Relaxed surfaces of Sr2Rh3 (Cmce)

Miller indices refer to the conventional cell with roughly a = 5.3 Å, b = 10.5 Å, c = 8.0 Å. A slab's termination, or an adsorbate's site, needn't be the most stable one. Unless it was free, the lattice is the bulk crystal's, which may come from another functional.

A (010) slab (12 Rh and 8 Sr atoms, net moment 1.1 μB), relaxed in r2SCAN:
20
Lattice="5.3217 0 0 0 7.9952 0 0 0 23.9903" pbc="T T F"
Sr 2.661 0.521 7.685
Sr 0 3.477 7.685
Rh 1.33 5.996 8.559
Rh 3.991 5.996 8.559
Rh 0 0.003 9.375
Rh 2.661 3.995 9.375
Rh 1.33 1.999 10.165
Rh 3.991 1.999 10.165
Sr 0 4.78 11.066
Sr 2.661 7.213 11.066
Sr 0 0.782 12.924
Sr 2.661 3.216 12.924
Rh 1.33 5.996 13.825
Rh 3.991 5.996 13.825
Rh 0 4.001 14.616
Rh 2.661 7.992 14.616
Rh 1.33 1.999 15.431
Rh 3.991 1.999 15.431
Sr 2.661 4.518 16.305
Sr 0 7.475 16.305
